Relaxed crystal structures

MgZnSi2P4 (I-4), relaxed in r2SCAN:
{"group": "I-4", "cell": {"a": 5.522, "c": 10.428}, "sites": [["Mg", "2a", 0, 0, 0], ["Zn", "2c", 0, 0.5, 0.25], ["Si", "2b", 0, 0, 0.5], ["Si", "2d", 0, 0.5, 0.75], ["P", "8g", 0.2202, 0.2417, 0.6288]]}

MgZnSi2N4 (Pc), relaxed in r2SCAN:
{"group": "Pn", "cell": {"a": 6.348, "b": 5.249, "c": 5.007, "beta": 89.91}, "sites": [["Mg", "2a", 0.623, 0.8329, 0.992], ["Zn", "2a", 0.3756, 0.6663, 0.4981], ["Si", "2a", 0.1247, 0.8192, 0.0008], ["Si", "2a", 0.8742, 0.6768, 0.501], ["N", "2a", 0.0973, 0.7997, 0.3473], ["N", "2a", 0.9037, 0.6944, 0.8467], ["N", "2a", 0.6531, 0.8592, 0.4103], ["N", "2a", 0.3449, 0.6412, 0.9061]]}

Mg4ZnO5 (I4/m), relaxed in r2SCAN:
{"group": "I4/m", "cell": {"a": 6.661, "c": 4.208}, "sites": [["Zn", "2a", 0, 0, 0], ["Mg", "8h", 0.2001, 0.3981, 0], ["O", "2b", 0, 0, 0.5], ["O", "8h", 0.3043, 0.1026, 0]]}

Mg4ZnO5 (C2/m), relaxed in r2SCAN:
{"group": "C2/m", "cell": {"a": 9.874, "b": 2.979, "c": 7.293, "beta": 119.53}, "sites": [["Zn", "2a", 0, 0, 0], ["Mg", "4i", 0.2017, 0, 0.7995], ["Mg", "4i", 0.4017, 0, 0.6019], ["O", "2c", 0, 0, 0.5], ["O", "4i", 0.2015, 0, 0.3034], ["O", "4i", 0.3971, 0, 0.1025]]}

BaZnBe2O4 (P-62c), relaxed in r2SCAN:
{"group": "P-62c", "cell": {"a": 4.931, "c": 9.199}, "sites": [["Ba", "2d", "2/3", "1/3", 0.25], ["Zn", "2a", 0, 0, 0], ["Be", "4f", "1/3", "2/3", 0.0743], ["O", "2c", "1/3", "2/3", 0.25], ["O", "6g", 0.3805, 0, 0]]}

ZnBe2O3 (Cmc21), relaxed in r2SCAN:
{"group": "Cmc2_1", "cell": {"a": 8.655, "b": 4.97, "c": 4.589}, "sites": [["Zn", "4a", 0, 0.3196, 0.995], ["Be", "8b", 0.1737, 0.8396, 0.005], ["O", "8b", 0.1917, 0.8561, 0.3653], ["O", "4a", 0, 0.2852, 0.4292]]}

ZnBe4O5 (P21), relaxed in r2SCAN:
{"group": "P2_1", "cell": {"a": 4.847, "b": 4.535, "c": 7.427, "beta": 109.26}, "sites": [["Zn", "2a", 0.2621, 0, 0.199], ["Be", "2a", 0.6607, 0.0051, 0.003], ["Be", "2a", 0.0824, 0.0041, 0.7901], ["Be", "2a", 0.4679, 0.0036, 0.6008], ["Be", "2a", 0.8649, -0.0045, 0.4083], ["O", "2a", 0.2537, 0.4331, 0.195], ["O", "2a", 0.6623, 0.3649, 0.0291], ["O", "2a", 0.1161, 0.3664, 0.7957], ["O", "2a", 0.4364, 0.3634, 0.5707], ["O", "2a", 0.8601, 0.3699, 0.405]]}

ZnBe3O4 (I-42m), relaxed in r2SCAN:
{"group": "I-42m", "cell": {"a": 4.026, "c": 7.851}, "sites": [["Zn", "2a", 0, 0, 0], ["Be", "2b", 0, 0, 0.5], ["Be", "4d", 0, 0.5, 0.25], ["O", "8i", 0.2793, 0.2793, 0.1369]]}

MgZnBe2O4 (Pc), relaxed in r2SCAN:
{"group": "Pn", "cell": {"a": 5.996, "b": 5.082, "c": 4.743, "beta": 89.89}, "sites": [["Mg", "2a", 0.623, 0.8435, 0.992], ["Zn", "2a", 0.3789, 0.6572, 0.4953], ["Be", "2a", 0.1258, 0.8183, 0.0018], ["Be", "2a", 0.8761, 0.6769, 0.5018], ["O", "2a", 0.0976, 0.8002, 0.3472], ["O", "2a", 0.9034, 0.7007, 0.8471], ["O", "2a", 0.6539, 0.8597, 0.4098], ["O", "2a", 0.3496, 0.6415, 0.9124]]}

ZnBe4O5 (Cmc21), relaxed in HSEsol:
{"group": "Cmc2_1", "cell": {"a": 14.067, "b": 4.789, "c": 4.464}, "sites": [["Zn", "4a", 0, 0.317, 0.995], ["Be", "8b", 0.1088, 0.84, 0.0061], ["Be", "8b", 0.2049, 0.3326, -0.0008], ["O", "4a", 0, 0.2802, 0.4315], ["O", "8b", 0.1173, 0.8478, 0.3695], ["O", "8b", 0.1996, 0.3404, 0.3743]]}

Mg4ZnO5 (C2/m), relaxed in r2SCAN:
{"group": "C2/m", "cell": {"a": 5.158, "b": 14.893, "c": 5.157, "beta": 109.51}, "sites": [["Zn", "4g", 0, 0.1001, 0], ["Mg", "4g", 0, 0.2999, 0], ["Mg", "2b", 0, 0.5, 0], ["Mg", "2c", 0, 0, 0.5], ["Mg", "4h", 0, 0.1989, 0.5], ["Mg", "4h", 0, 0.3991, 0.5], ["O", "4i", 0.2551, 0, 0.2551], ["O", "8j", 0.2533, 0.2016, 0.2524], ["O", "8j", 0.2467, 0.4002, 0.2533]]}

Mg4ZnO5 (Cmmm), relaxed in r2SCAN:
{"group": "Cmmm", "cell": {"a": 21.067, "b": 4.212, "c": 4.212}, "sites": [["Zn", "4g", 0.1006, 0, 0], ["Mg", "4g", 0.3005, 0, 0], ["Mg", "2b", 0.5, 0, 0], ["Mg", "2d", 0, 0, 0.5], ["Mg", "4h", 0.2001, 0, 0.5], ["Mg", "4h", 0.4, 0, 0.5], ["O", "2a", 0, 0, 0], ["O", "4g", 0.2016, 0, 0], ["O", "4g", 0.4, 0, 0], ["O", "4h", 0.1001, 0, 0.5], ["O", "4h", 0.3004, 0, 0.5], ["O", "2c", 0.5, 0, 0.5]]}

Mg4ZnO5 (Cmcm), relaxed in r2SCAN:
{"group": "Cmcm", "cell": {"a": 17.386, "b": 6.024, "c": 4.209}, "sites": [["Zn", "4c", 0, 0.3326, 0.25], ["Mg", "8g", 0.1, 0.8318, 0.25], ["Mg", "8g", 0.2003, 0.3341, 0.25], ["O", "4c", 0, 0.6687, 0.25], ["O", "8g", 0.1012, 0.1648, 0.25], ["O", "8g", 0.2001, 0.6664, 0.25]]}
